Relaxed structures: Fm-3m NaF(100) on I4/mmm Ba2ZrS4(001)

9 cells of NaF(100) on 4 of Ba2ZrS4(001), with [01-1] along [010]; the film is strained by +2.8% and +2.8% in the plane and −0.8% along its normal. The learned potential PET-MAD placed the film on the substrate, for up to three pairs of terminations. DFT then relaxed up to 6 Å on each side of the interface, with the rest of the substrate held and the rest of the film rigid, and the same atoms of each slab alone.

The interface (24 Ba, 72 F, 72 Na, 48 S and 12 Zr atoms), relaxed in r2SCAN+rVV10:
228
Lattice="9.917 0 0 0 9.917 0 0 0 53.76" pbc="T T F"
S 4.952 4.953 7.132
S 9.911 4.953 7.132
S 4.952 9.911 7.132
S 9.911 9.911 7.132
Ba 2.486 2.478 7.566
Ba 7.445 2.478 7.566
Ba 2.486 7.436 7.566
Ba 7.445 7.436 7.566
S 0.006 2.477 9.706
S 4.965 2.477 9.706
Zr 0.003 4.956 9.67
S 2.48 4.956 9.705
Zr 4.962 4.956 9.67
S 7.439 4.956 9.705
S 0.006 7.435 9.706
S 4.965 7.435 9.706
Zr 0.003 9.915 9.67
S 2.48 9.915 9.705
Zr 4.962 9.915 9.67
S 7.439 9.915 9.705
Ba 2.479 2.479 11.941
Ba 7.438 2.479 11.941
Ba 2.479 7.438 11.941
Ba 7.438 7.438 11.941
S 0 0 12.284
S 4.958 0 12.284
S 0 4.958 12.284
S 4.958 4.958 12.284
S 2.479 2.479 15.007
S 7.438 2.479 15.007
S 2.479 7.438 15.007
S 7.438 7.438 15.007
Ba 0 0 15.35
Ba 4.958 0 15.35
Ba 0 4.958 15.35
Ba 4.958 4.958 15.35
S 2.479 0 17.587
S 7.438 0 17.587
S 0 2.479 17.587
Zr 2.479 2.479 17.587
S 4.958 2.479 17.587
Zr 7.438 2.479 17.587
S 2.479 4.958 17.587
S 7.438 4.958 17.587
S 0 7.438 17.587
Zr 2.479 7.438 17.587
S 4.958 7.438 17.587
Zr 7.438 7.438 17.587
Ba 0 0 19.823
Ba 4.958 0 19.823
Ba 0 4.958 19.823
Ba 4.958 4.958 19.823
S 2.479 2.479 20.166
S 7.438 2.479 20.166
S 2.479 7.438 20.166
S 7.438 7.438 20.166
S 0 0 22.889
S 4.958 0 22.889
S 0 4.958 22.889
S 4.958 4.958 22.889
Ba 2.479 2.479 23.232
Ba 7.438 2.479 23.232
Ba 2.479 7.438 23.232
Ba 7.438 7.438 23.232
Zr 9.916 9.912 25.419
S 2.48 0.005 25.46
S 4.965 2.477 25.501
S 9.91 2.477 25.456
S 2.477 4.949 25.495
Zr 4.957 4.958 25.545
S 7.439 4.962 25.491
Zr 9.916 4.954 25.483
S 0.005 7.432 25.468
S 4.952 7.439 25.484
Zr 4.957 9.915 25.483
S 7.435 9.91 25.465
Ba 2.401 2.404 27.703
Ba 7.511 2.407 27.7
Ba 2.415 7.504 27.701
Ba 7.497 7.5 27.699
S 0.004 0.004 27.943
S 9.915 4.935 28.054
S 4.964 4.977 28.096
S 4.953 9.908 28.054
F 1.808 1.778 30.402
F 8.089 1.772 30.4
F 1.818 8.045 30.379
F 8.081 8.052 30.378
Na 9.888 9.889 30.54
Na 9.908 3.415 30.616
Na 9.91 6.394 30.604
Na 3.452 9.87 30.611
Na 6.432 9.87 30.61
F 4.945 1.701 30.896
Na 3.406 3.361 30.912
Na 6.487 3.361 30.906
F 1.743 4.9 30.888
F 8.153 4.9 30.883
Na 3.412 6.437 30.884
Na 6.481 6.438 30.879
F 4.945 8.113 30.877
F 4.946 4.896 31.16
F 9.902 9.863 32.803
Na 1.655 1.615 32.931
Na 8.234 1.614 32.933
F 9.905 6.597 32.949
Na 1.657 8.192 32.924
Na 8.233 8.192 32.925
F 9.903 3.212 32.956
F 3.253 9.861 32.954
F 6.638 9.861 32.953
Na 4.945 1.591 33.079
F 3.27 3.228 33.136
F 6.621 3.228 33.134
Na 1.636 4.905 33.073
Na 8.253 4.904 33.07
F 3.272 6.577 33.123
F 6.62 6.577 33.121
Na 4.945 8.209 33.066
Na 4.943 4.9 33.25
Na 9.902 9.859 35.248
F 1.62 1.578 35.27
F 4.945 1.573 35.322
F 8.268 1.576 35.27
Na 3.271 3.23 35.345
Na 6.616 3.23 35.344
Na 9.902 3.23 35.281
F 1.618 4.902 35.32
F 8.273 4.902 35.319
Na 3.273 6.573 35.34
Na 6.616 6.573 35.339
Na 9.903 6.572 35.278
F 1.621 8.224 35.268
F 4.945 8.228 35.318
F 8.268 8.224 35.267
Na 3.273 9.858 35.281
Na 6.615 9.857 35.279
F 4.945 4.902 35.398
Na 1.639 1.594 37.578
Na 4.944 1.594 37.578
Na 8.25 1.594 37.578
F 3.292 3.247 37.578
F 6.597 3.247 37.578
F 9.903 3.247 37.578
Na 1.639 4.9 37.578
Na 4.944 4.9 37.578
Na 8.25 4.9 37.578
F 3.292 6.553 37.578
F 6.597 6.553 37.578
F 9.903 6.553 37.578
Na 1.639 8.206 37.578
Na 4.944 8.206 37.578
Na 8.25 8.206 37.578
F 3.292 9.858 37.578
F 6.597 9.858 37.578
F 9.903 9.858 37.578
F 1.639 1.594 39.833
F 4.944 1.594 39.833
F 8.25 1.594 39.833
Na 3.292 3.247 39.833
Na 6.597 3.247 39.833
Na 9.903 3.247 39.833
F 1.639 4.9 39.833
F 4.944 4.9 39.833
F 8.25 4.9 39.833
Na 3.292 6.553 39.833
Na 6.597 6.553 39.833
Na 9.903 6.553 39.833
F 1.639 8.206 39.833
F 4.944 8.206 39.833
F 8.25 8.206 39.833
Na 3.292 9.858 39.833
Na 6.597 9.858 39.833
Na 9.903 9.858 39.833
Na 1.639 1.594 42.088
Na 4.944 1.594 42.088
Na 8.25 1.594 42.088
F 3.292 3.247 42.088
F 6.597 3.247 42.088
F 9.903 3.247 42.088
Na 1.639 4.9 42.088
Na 4.944 4.9 42.088
Na 8.25 4.9 42.088
F 3.292 6.553 42.088
F 6.597 6.553 42.088
F 9.903 6.553 42.088
Na 1.639 8.206 42.088
Na 4.944 8.206 42.088
Na 8.25 8.206 42.088
F 3.292 9.858 42.088
F 6.597 9.858 42.088
F 9.903 9.858 42.088
F 1.645 1.597 44.357
F 4.951 1.597 44.357
F 8.257 1.597 44.357
Na 3.298 3.25 44.36
Na 6.604 3.25 44.36
Na 9.909 3.25 44.36
F 1.645 4.903 44.357
F 4.951 4.903 44.357
F 8.257 4.903 44.357
Na 3.298 6.556 44.36
Na 6.604 6.556 44.36
Na 9.909 6.556 44.36
F 1.645 8.209 44.357
F 4.951 8.209 44.357
F 8.257 8.209 44.357
Na 3.298 9.862 44.36
Na 6.604 9.862 44.36
Na 9.909 9.862 44.36
Na 1.639 1.592 46.615
Na 4.945 1.592 46.615
Na 8.25 1.592 46.615
F 3.293 3.245 46.647
F 6.599 3.245 46.647
F 9.905 3.245 46.647
Na 1.639 4.897 46.615
Na 4.945 4.897 46.615
Na 8.25 4.897 46.615
F 3.293 6.551 46.647
F 6.599 6.551 46.647
F 9.905 6.551 46.647
Na 1.639 8.203 46.615
Na 4.945 8.203 46.615
Na 8.25 8.203 46.615
F 3.293 9.857 46.647
F 6.599 9.857 46.647
F 9.905 9.857 46.647

The strained slab of Fm-3m NaF(100) alone (72 F and 72 Na atoms), relaxed in r2SCAN+rVV10:
144
Lattice="9.917 0 0 0 9.917 0 0 0 30.24" pbc="T T F"
F 1.637 1.584 7.187
F 4.943 1.584 7.187
F 8.249 1.584 7.186
Na 3.29 3.238 7.203
Na 6.595 3.238 7.202
Na 9.901 3.237 7.205
F 1.637 4.89 7.188
F 4.943 4.89 7.185
F 8.249 4.89 7.187
Na 3.292 6.542 7.203
Na 6.595 6.543 7.203
Na 9.901 6.543 7.205
F 1.638 8.196 7.187
F 4.943 8.196 7.187
F 8.249 8.196 7.186
Na 3.289 9.848 7.205
Na 6.595 9.848 7.205
Na 9.901 9.848 7.204
Na 1.635 1.584 9.461
Na 4.942 1.584 9.463
Na 8.249 1.584 9.462
F 3.29 3.239 9.465
F 6.595 3.239 9.465
F 9.901 3.238 9.466
Na 1.635 4.891 9.463
Na 4.942 4.89 9.464
Na 8.248 4.891 9.462
F 3.29 6.544 9.466
F 6.595 6.544 9.465
F 9.901 6.545 9.466
Na 1.635 8.197 9.461
Na 4.942 8.197 9.463
Na 8.248 8.197 9.462
F 3.289 9.85 9.466
F 6.596 9.85 9.466
F 9.901 9.85 9.464
F 1.637 1.587 11.734
F 4.943 1.587 11.734
F 8.249 1.587 11.734
Na 3.288 3.238 11.734
Na 6.594 3.239 11.734
Na 9.899 3.239 11.734
F 1.637 4.893 11.734
F 4.943 4.893 11.735
F 8.248 4.893 11.734
Na 3.288 6.545 11.734
Na 6.595 6.545 11.734
Na 9.9 6.545 11.734
F 1.637 8.198 11.734
F 4.943 8.198 11.734
F 8.249 8.198 11.734
Na 3.288 9.85 11.734
Na 6.594 9.85 11.734
Na 9.9 9.85 11.735
Na 1.637 1.588 14.003
Na 4.943 1.588 14.003
Na 8.248 1.588 14.003
F 3.29 3.24 14.003
F 6.595 3.24 14.003
F 9.901 3.24 14.003
Na 1.637 4.893 14.003
Na 4.943 4.893 14.003
Na 8.248 4.893 14.003
F 3.29 6.546 14.003
F 6.595 6.546 14.003
F 9.901 6.546 14.003
Na 1.637 8.199 14.003
Na 4.943 8.199 14.003
Na 8.248 8.199 14.003
F 3.29 9.852 14.003
F 6.595 9.852 14.003
F 9.901 9.852 14.003
F 1.637 1.588 16.258
F 4.943 1.588 16.258
F 8.248 1.588 16.258
Na 3.29 3.24 16.258
Na 6.595 3.24 16.258
Na 9.901 3.24 16.258
F 1.637 4.893 16.258
F 4.943 4.893 16.258
F 8.248 4.893 16.258
Na 3.29 6.546 16.258
Na 6.595 6.546 16.258
Na 9.901 6.546 16.258
F 1.637 8.199 16.258
F 4.943 8.199 16.258
F 8.248 8.199 16.258
Na 3.29 9.852 16.258
Na 6.595 9.852 16.258
Na 9.901 9.852 16.258
Na 1.637 1.588 18.513
Na 4.943 1.588 18.513
Na 8.248 1.588 18.513
F 3.29 3.24 18.513
F 6.595 3.24 18.513
F 9.901 3.24 18.513
Na 1.637 4.893 18.513
Na 4.943 4.893 18.513
Na 8.248 4.893 18.513
F 3.29 6.546 18.513
F 6.595 6.546 18.513
F 9.901 6.546 18.513
Na 1.637 8.199 18.513
Na 4.943 8.199 18.513
Na 8.248 8.199 18.513
F 3.29 9.852 18.513
F 6.595 9.852 18.513
F 9.901 9.852 18.513
F 1.644 1.591 20.782
F 4.949 1.591 20.782
F 8.255 1.591 20.782
Na 3.296 3.244 20.786
Na 6.602 3.244 20.786
Na 9.908 3.244 20.786
F 1.644 4.896 20.782
F 4.949 4.896 20.782
F 8.255 4.896 20.782
Na 3.296 6.549 20.786
Na 6.602 6.549 20.786
Na 9.908 6.549 20.786
F 1.644 8.202 20.782
F 4.949 8.202 20.782
F 8.255 8.202 20.782
Na 3.296 9.855 20.786
Na 6.602 9.855 20.786
Na 9.908 9.855 20.786
Na 1.637 1.585 23.041
Na 4.943 1.585 23.041
Na 8.249 1.585 23.041
Na 1.637 4.891 23.041
Na 4.943 4.891 23.041
Na 8.249 4.891 23.041
Na 1.637 8.196 23.041
Na 4.943 8.196 23.041
Na 8.249 8.196 23.041
F 3.292 3.238 23.072
F 6.598 3.238 23.072
F 9.903 3.238 23.072
F 3.292 6.544 23.072
F 6.598 6.544 23.072
F 9.903 6.544 23.072
F 3.292 9.85 23.072
F 6.598 9.85 23.072
F 9.903 9.85 23.072
